Relaxed structures from a DFT study of one Sb atom on free-standing graphene with a four-atom hole (one C and its three neighbours) whose 6 rim atoms each carry one H

They can include metastable forms and reference structures, such as a clean host or a free molecule. Learned potentials proposed many of the starting structures, and made any amorphous part.

A slab (C68H6Sb, net moment 1 μB), relaxed in r2SCAN+rVV10:
75
Lattice="14.7285 0 0 -7.3642 12.7552 0 0 0 14" pbc="T T F"
H -6.298 11.196 5.727
H -5.479 12.613 5.731
H 6.115 11.53 6.442
H 0.435 1.695 6.451
C 2.497 0.092 6.593
C 8.533 10.546 6.587
C -4.89 9.87 6.682
C 6.101 10.493 6.744
C -3.665 10.619 6.699
C -3.629 12.055 6.687
C 2.513 1.533 6.792
C 1.327 2.225 6.753
C 7.293 9.811 6.783
C -4.898 8.49 6.92
C -2.441 9.912 6.906
C -2.438 12.751 6.925
C -3.67 7.784 7.039
C -2.447 8.497 7.032
C -1.218 10.625 7.033
C -1.213 12.041 7.042
C 4.926 1.431 7.076
C 3.722 2.172 7.082
C 1.238 3.566 7.148
C 8.588 7.772 7.069
C 7.344 8.445 7.075
C 4.895 9.9 7.14
C 7.368 -0.001 7.181
C 7.364 1.417 7.23
C 6.138 2.127 7.212
C 9.818 5.668 7.228
C -3.68 6.374 7.179
C 8.591 6.376 7.208
C -1.221 7.788 7.188
C 6.121 7.769 7.247
C 0.003 8.502 7.231
C 0.009 9.918 7.188
C 8.576 2.131 7.318
C 6.136 3.547 7.305
C 8.583 3.547 7.322
C 3.696 3.569 7.253
C 2.464 4.269 7.287
C 4.919 4.262 7.34
C 7.36 4.254 7.321
C 9.807 4.262 7.317
C -2.456 5.666 7.275
C -0.001 5.656 7.348
C 7.361 5.667 7.302
C -1.228 6.376 7.289
C 1.227 6.378 7.348
C 6.132 6.364 7.337
C 1.228 7.795 7.318
C 2.454 8.503 7.346
C 4.899 8.486 7.281
C 2.465 9.927 7.345
C 1.228 10.63 7.288
C 1.229 12.049 7.274
C 9.808 0.009 7.4
C 9.8 1.424 7.41
C 11.031 3.556 7.41
C 0 4.244 7.363
C 12.26 4.256 7.402
C 2.455 5.677 7.39
C 4.909 5.669 7.394
C 3.681 6.378 7.418
C 3.675 7.79 7.387
C 3.69 10.633 7.358
C 11.005 2.149 7.517
C 3.683 12.066 7.549
C -1.244 3.533 7.553
C 12.205 1.456 7.815
C 12.17 0.054 7.904
C 13.401 2.188 7.908
H -0.442 1.655 8.218
H 5.711 12.309 8.212
Sb -6.041 11.987 8.273

A slab (C68H6Sb, net moment 1 μB), relaxed in r2SCAN+rVV10:
75
Lattice="14.7285 0 0 -7.3642 12.7552 0 0 0 14" pbc="T T F"
H -5.56 12.649 5.571
H -6.341 11.408 5.818
C 8.53 10.44 6.225
H 6.124 11.53 6.204
C 2.524 0.104 6.344
H 0.439 1.713 6.348
C -3.635 12.051 6.442
C 7.324 9.793 6.515
C -4.934 9.884 6.45
C 6.111 10.496 6.518
C -3.679 10.63 6.458
C 4.937 0 6.663
C 2.558 1.502 6.679
C -2.457 9.92 6.683
C 4.953 1.43 6.799
C -2.454 8.5 6.841
C 9.815 8.485 6.751
C -1.224 10.625 6.796
C -1.21 12.041 6.783
C 1.287 2.128 6.881
C 6.158 2.129 6.942
C 3.762 2.173 6.879
C -3.683 7.79 6.873
C 8.593 7.769 6.889
C 7.352 8.434 6.86
C 4.918 9.904 6.932
C 0.011 12.753 6.92
C 7.377 1.415 6.966
C 8.593 6.364 7.033
C 11.044 6.379 7.026
C -1.23 7.792 7.011
C 6.128 7.765 7.05
C 0.001 8.501 7.036
C 0.004 9.917 6.961
C 1.229 10.627 7.049
C 1.233 12.046 7.028
C 8.584 2.127 7.078
C 6.146 3.542 7.065
C 8.588 3.544 7.1
C 3.708 3.56 7.086
C 7.366 4.249 7.098
C 4.924 4.256 7.134
C 9.807 4.258 7.13
C -2.462 5.673 7.138
C 7.366 5.661 7.104
C 9.817 5.667 7.061
C 6.135 6.36 7.141
C 1.228 7.794 7.14
C 2.456 8.5 7.14
C 4.909 8.483 7.08
C 2.468 9.925 7.115
C 3.695 10.634 7.136
C 9.81 0.004 7.173
C 9.798 1.42 7.19
C 1.228 3.539 7.198
C 11.025 3.555 7.243
C 2.455 4.247 7.2
C 4.914 5.666 7.2
C -1.231 6.378 7.151
C 1.226 6.371 7.221
C 3.684 6.372 7.232
C 3.683 7.787 7.186
C 10.994 2.148 7.334
C 0 4.235 7.339
C 12.252 4.263 7.273
C -0.002 5.657 7.254
C 2.454 5.664 7.251
C 3.683 12.06 7.332
C -1.266 3.542 7.474
C 12.18 1.454 7.649
C 12.169 0.05 7.708
C 13.361 2.193 7.793
H 5.712 12.307 8.02
H -0.505 1.64 8.107
Sb 1.65 0.313 8.429

A slab (C68H6Sb, net moment 1 μB), relaxed in r2SCAN+rVV10:
75
Lattice="14.7285 0 0 -7.3642 12.7552 0 0 0 14" pbc="T T F"
H -6.152 11.455 5.14
H 6.138 11.576 5.527
C 8.596 10.471 5.582
C 7.359 9.834 5.798
C 6.134 10.53 5.803
C -4.918 9.894 5.971
C 7.368 8.457 6.126
C 8.598 7.773 6.21
C 9.824 8.486 6.19
C 4.936 9.925 6.208
C -3.684 10.634 6.168
C 8.597 6.366 6.337
C -3.676 7.791 6.343
C 6.139 7.781 6.282
C -2.447 8.5 6.345
C 4.919 8.499 6.327
C -2.453 9.923 6.265
C -1.22 10.629 6.346
C -1.215 12.044 6.339
C 7.377 0.003 6.364
C 4.941 1.423 6.431
C 7.375 1.419 6.378
C 6.153 2.13 6.393
C 8.588 2.132 6.441
C 6.144 3.547 6.417
C 8.592 3.549 6.437
C 7.367 4.253 6.398
C 7.369 5.665 6.368
C 9.821 5.67 6.43
C 6.14 6.372 6.382
C 0.015 9.922 6.424
C 1.242 10.634 6.449
C -3.667 12.034 6.395
C 1.239 12.053 6.422
C -2.442 12.748 6.391
C 9.819 0.012 6.545
H 0.433 1.594 6.547
C 3.75 2.16 6.549
C 4.921 4.263 6.485
C 9.812 4.261 6.5
C 4.918 5.677 6.48
C -3.677 6.379 6.461
C 3.692 6.385 6.543
C -1.221 7.794 6.49
C 1.239 7.801 6.546
C 3.696 7.799 6.471
C 0.011 8.506 6.488
C 2.467 8.51 6.48
C 2.484 9.935 6.459
C 3.715 10.648 6.455
C 9.804 1.427 6.566
C 3.704 3.564 6.578
C -2.455 5.674 6.618
C -1.224 6.381 6.644
H -5.823 12.344 6.577
C 2.508 0.03 6.686
C 2.544 1.453 6.678
C 11.028 3.561 6.679
C 2.461 4.263 6.732
C 2.462 5.679 6.665
C 1.232 6.38 6.67
C 3.695 12.069 6.699
C 10.996 2.154 6.761
C 12.256 4.265 6.777
C 0.004 5.666 6.777
C 1.303 2.117 6.92
C 1.241 3.562 6.915
C 0.002 4.252 6.978
C 12.162 0.052 7.144
C -1.273 3.553 7.094
C 12.161 1.46 7.153
C 13.315 2.206 7.45
H 5.695 12.295 7.468
H -0.625 1.672 7.949
Sb 1.973 0.955 8.86

A slab (C68H6Sb, net moment 1 μB), relaxed in r2SCAN+rVV10:
75
Lattice="14.7285 0 0 -7.3642 12.7552 0 0 0 14" pbc="T T F"
H -6.187 11.502 5.018
H 6.104 11.584 5.329
C 8.56 10.494 5.407
C 7.324 9.845 5.6
C 6.1 10.538 5.604
C -4.957 9.903 5.769
C 7.331 8.463 5.913
C 8.561 7.777 5.994
C 9.785 8.491 5.965
C -2.484 9.927 6.02
C 4.901 9.929 5.997
C -3.718 10.644 5.957
H 0.392 1.555 6.148
C 8.558 6.369 6.129
C -3.714 7.794 6.091
C 6.103 7.784 6.067
C -2.482 8.504 6.079
C 4.884 8.502 6.106
C -1.254 10.629 6.113
C 7.339 0.004 6.203
C 7.326 4.254 6.245
C 7.329 5.666 6.181
C 9.781 5.672 6.212
C 6.103 6.374 6.178
C 11.012 6.382 6.205
C -1.257 7.796 6.2
C 3.659 7.801 6.228
C -0.025 8.507 6.205
C 2.432 8.511 6.222
C -0.019 9.922 6.177
C 2.449 9.938 6.23
C 1.207 10.635 6.228
C 3.679 10.651 6.246
C -3.7 12.026 6.227
C -1.251 12.045 6.151
C 1.204 12.054 6.238
C -2.479 12.742 6.24
C 7.332 1.418 6.252
C 1.279 2.137 6.317
C 6.105 2.126 6.295
C 8.547 2.132 6.296
C 6.102 3.547 6.285
C 8.551 3.55 6.281
C 4.884 4.262 6.304
C 9.771 4.263 6.305
C -2.492 5.675 6.327
C 4.88 5.676 6.266
C -1.262 6.38 6.329
C 1.197 6.379 6.335
C 3.654 6.387 6.294
C 1.204 7.799 6.252
C 9.782 0.012 6.368
C 4.892 1.418 6.351
C 9.767 1.428 6.395
C 2.462 1.457 6.441
C 3.683 2.152 6.409
C 1.2 3.542 6.427
C 3.66 3.559 6.36
C 2.425 4.262 6.396
C -0.034 5.659 6.415
C 2.425 5.679 6.362
C 10.99 3.562 6.454
C 12.22 4.266 6.491
C 3.661 12.07 6.503
C 10.965 2.156 6.552
C -0.039 4.246 6.554
H -5.837 12.312 6.574
C 2.491 0.02 6.706
C -1.298 3.554 6.747
C 12.136 0.055 6.932
C 12.146 1.464 6.92
C 13.309 2.218 7.158
H 5.671 12.295 7.241
H -0.591 1.715 7.628
Sb -4.703 12.624 8.982

A slab (C68H6Sb, net moment 1 μB), relaxed in r2SCAN+rVV10:
75
Lattice="14.7285 0 0 -7.3642 12.7552 0 0 0 14" pbc="T T F"
H -6.176 11.423 5.185
H 6.047 11.486 5.535
C 8.596 10.441 5.625
C -4.882 9.863 5.944
C 7.407 9.845 5.991
C -3.667 10.61 6.112
C -4.872 8.467 6.212
C 6.188 10.646 6.218
C 4.95 0.002 6.316
H 0.439 1.572 6.315
C 8.629 7.767 6.32
C -2.426 8.485 6.349
C 7.403 8.471 6.317
C -2.442 9.91 6.258
C -1.196 12.043 6.345
C -3.661 12.051 6.256
C 2.55 0.048 6.434
C 4.961 1.419 6.429
C -3.647 7.773 6.366
C -1.205 10.619 6.352
C 2.539 1.445 6.469
C 7.397 1.414 6.529
C 1.332 2.146 6.497
C 3.757 2.15 6.487
C 6.184 2.127 6.501
C 7.397 5.667 6.54
C -3.652 6.364 6.523
C 8.626 6.361 6.476
C -1.203 7.78 6.49
C 6.171 7.793 6.495
C 0.024 8.492 6.507
C 0.017 9.91 6.46
C 4.937 9.929 6.545
C 1.249 10.623 6.543
C 0.03 12.751 6.459
C 6.173 3.547 6.557
C 8.619 3.543 6.637
C 3.728 3.558 6.576
C 4.953 4.265 6.581
C 7.397 4.253 6.578
C 4.944 5.677 6.613
C 9.849 5.658 6.55
C -1.204 6.365 6.629
C 1.253 6.365 6.65
C 3.715 6.383 6.649
C 6.171 6.385 6.557
C 1.25 7.784 6.584
C 3.711 7.801 6.634
C 2.481 8.502 6.602
C 4.939 8.518 6.565
C 2.477 9.922 6.612
C 1.249 12.039 6.552
H -5.758 12.329 6.63
C 8.619 2.122 6.664
C 1.264 3.521 6.687
C 9.841 4.248 6.667
C 2.495 4.252 6.667
C 0.021 5.642 6.707
C -2.43 5.661 6.651
C 2.487 5.668 6.678
C 3.71 10.646 6.728
C 9.823 1.42 6.84
C 11.059 3.544 6.828
C 0.014 4.228 6.837
C -2.44 4.253 6.843
C 2.464 12.739 6.79
C 11.034 2.138 6.985
C 3.654 12.035 7.005
C -1.229 3.547 7.053
C 12.222 1.469 7.383
C 13.386 2.189 7.475
C 12.066 0.028 7.803
H -0.478 1.704 7.903
Sb 6.481 11.586 8.22
H 11.624 0.055 8.815

A slab (C68H6Sb, net moment 1 μB), relaxed in r2SCAN+rVV10:
75
Lattice="14.7285 0 0 -7.3642 12.7552 0 0 0 14" pbc="T T F"
H 8.652 9.711 5.187
Sb -6.003 12.312 5.244
C 8.611 10.324 6.104
H 6.135 11.602 6.596
C 7.334 9.862 6.774
C -4.866 9.877 6.857
C 6.162 10.564 6.907
C 2.419 0.043 7.122
C 7.364 8.487 7.138
C -3.68 10.634 7.074
C -3.665 12.06 7.127
H 0.381 1.671 7.169
C 8.597 7.793 7.193
C -4.882 8.513 7.167
C 4.901 0.01 7.28
C 2.464 1.501 7.33
C -2.447 9.937 7.321
C 4.941 9.956 7.348
C 4.909 1.448 7.39
C 1.293 2.205 7.39
C 3.698 2.174 7.442
C 8.594 6.402 7.397
C -3.668 7.817 7.432
C 6.143 7.816 7.369
C 4.923 8.537 7.44
C -1.221 10.652 7.414
C -1.222 12.065 7.368
C 7.365 0.025 7.465
C 7.36 1.445 7.485
C 6.128 2.151 7.458
C 6.131 3.573 7.508
C 4.913 4.289 7.548
C 7.357 4.281 7.516
C 7.362 5.695 7.462
C 9.818 5.698 7.529
C 6.141 6.403 7.476
C -2.444 8.527 7.455
C 0.017 9.95 7.545
C 8.573 2.159 7.581
C 3.686 3.585 7.555
C 8.581 3.576 7.572
C 9.804 4.293 7.63
C 4.915 5.703 7.568
C -3.68 6.407 7.568
C 3.693 6.416 7.632
C -1.215 7.821 7.613
C 3.698 7.833 7.589
C 0.014 8.534 7.614
C 2.475 8.54 7.612
C 2.491 9.964 7.609
C 1.243 10.663 7.588
C 3.726 10.673 7.598
C 1.234 12.081 7.559
C 9.814 0.042 7.686
C 9.799 1.456 7.711
C 1.23 3.582 7.674
C 2.462 4.294 7.661
C -2.458 5.703 7.717
C 2.465 5.71 7.702
C -1.224 6.411 7.739
C 1.236 6.41 7.723
C 1.242 7.829 7.659
C 11.023 3.591 7.796
C 0.005 5.69 7.803
C 3.697 12.103 7.826
H -5.65 12.329 7.817
C 10.998 2.182 7.882
C -2.475 4.293 7.85
C 0 4.275 7.883
C -1.257 3.574 8.066
C 12.176 0.081 8.228
C 12.187 1.489 8.22
C 13.367 2.229 8.423
H 5.718 12.321 8.515
H -0.505 1.701 8.812

A slab (C68H6Sb, net moment 1 μB), relaxed in r2SCAN+rVV10:
75
Lattice="14.7285 0 0 -7.3642 12.7552 0 0 0 14" pbc="T T F"
Sb -0.005 1.525 5.724
H -6.159 11.535 5.743
H 6.139 11.537 5.755
C 6.121 10.505 6.07
C 8.587 10.504 6.063
C 7.353 9.835 6.162
C -4.938 9.907 6.428
C 4.915 9.907 6.434
C 7.353 8.453 6.472
C 7.352 1.415 6.613
C 6.121 7.772 6.588
C 8.583 7.772 6.586
C 4.901 8.487 6.594
C 9.805 8.487 6.591
C -2.478 9.925 6.645
C 2.455 9.924 6.649
C -3.7 10.632 6.621
C -1.238 10.628 6.649
C 1.216 10.627 6.65
C 3.679 10.631 6.626
C -1.232 12.041 6.611
C 1.209 12.041 6.608
C -0.011 12.753 6.584
C 9.777 1.415 6.747
C 6.138 2.127 6.674
C 8.566 2.127 6.667
C 6.127 3.539 6.713
C 8.575 3.539 6.706
C 7.351 4.245 6.692
C 7.351 5.658 6.688
C 6.122 6.361 6.69
C 8.583 6.36 6.687
C -3.697 7.793 6.724
C 3.673 7.793 6.729
C -2.467 8.501 6.709
C 2.445 8.501 6.714
C -0.011 9.919 6.681
C -2.448 12.753 6.714
C 2.425 12.753 6.708
C 4.927 1.414 6.759
C 4.899 4.25 6.807
C 9.804 4.25 6.798
C 4.897 5.667 6.784
C 9.805 5.667 6.778
C 3.673 6.38 6.831
C 11.033 6.38 6.825
C -1.242 7.802 6.815
C 1.217 7.801 6.818
C -0.011 8.505 6.773
C -3.671 12.042 6.839
C 3.648 12.043 6.839
C 3.73 2.136 6.934
C 10.974 2.137 6.919
C 3.69 3.55 6.945
C 11.012 3.55 6.931
C -2.47 5.684 6.966
C 2.445 5.682 6.972
C -1.241 6.387 6.976
C 1.217 6.386 6.978
C 2.448 4.267 7.091
C 12.256 4.267 7.085
C -0.013 5.684 7.105
C 2.573 0.033 7.228
C 12.13 0.035 7.232
C 2.571 1.408 7.213
C 12.133 1.409 7.203
C -1.276 3.584 7.323
C 1.247 3.581 7.327
C -0.012 4.27 7.312
C 1.316 2.114 7.418
C 13.387 2.117 7.407
H -5.701 12.279 7.514
H 5.673 12.283 7.529
H -0.831 1.697 8.265
H 0.804 1.695 8.276

A slab (C68H6Sb, net moment 1 μB), relaxed in r2SCAN+rVV10:
75
Lattice="14.7285 0 0 -7.3642 12.7552 0 0 0 14" pbc="T T F"
H -5.624 12.372 5.139
H 0.413 1.668 5.528
C 2.6 0.091 5.586
C 2.532 1.481 5.803
C 1.317 2.193 5.807
C -3.659 12.083 5.98
C 3.728 2.161 6.136
C 4.931 0.019 6.204
C 4.935 1.438 6.225
C 1.241 3.533 6.212
C -3.684 10.643 6.175
C 3.699 3.564 6.292
C 2.467 4.261 6.334
C -3.67 7.8 6.349
C -2.452 9.933 6.276
C 7.368 1.43 6.45
C 6.152 2.142 6.354
C 6.145 3.556 6.384
C 4.919 4.267 6.394
C 7.368 4.263 6.414
C -2.451 5.67 6.433
C 7.367 5.676 6.43
C 9.826 5.673 6.391
C -3.675 6.38 6.375
C 8.599 6.376 6.405
C -1.218 7.796 6.434
C 8.605 7.78 6.44
C -4.893 8.511 6.398
C -2.447 8.512 6.357
C -4.887 9.929 6.4
C -1.217 10.639 6.36
C -1.218 12.058 6.36
C 7.368 0.01 6.481
C 8.583 2.142 6.521
C 8.59 3.555 6.454
C 0.004 4.229 6.46
C 9.815 4.267 6.456
C 0.005 5.652 6.466
C 2.461 5.67 6.479
C 4.91 5.673 6.491
C -1.221 6.378 6.459
C 1.231 6.379 6.488
C 6.136 6.378 6.496
C 0.006 8.508 6.501
C 0.007 9.93 6.506
H 6.202 11.597 6.548
C 11.034 3.566 6.58
C 12.267 4.261 6.556
C 3.684 6.381 6.552
C 1.231 7.797 6.557
C 6.133 7.781 6.587
C 7.372 8.443 6.556
H -6.234 11.641 6.573
C 1.226 12.059 6.638
C 9.797 1.44 6.698
C -1.237 3.536 6.706
C 3.681 7.798 6.675
C 2.458 8.513 6.682
C 4.906 8.507 6.741
C 7.38 9.841 6.681
C 1.229 10.639 6.662
C 8.595 10.583 6.688
C 9.802 0.023 6.795
C 11 2.171 6.776
C 2.462 9.934 6.792
C 4.903 9.914 6.923
C 6.185 10.583 6.923
C 3.687 10.642 6.989
C 13.405 2.211 7.15
C 3.655 12.096 7.108
C 12.185 1.509 7.164
C 12.116 0.135 7.459
H -0.43 1.688 7.47
H 5.612 12.474 7.953
Sb 7.533 10.59 8.861
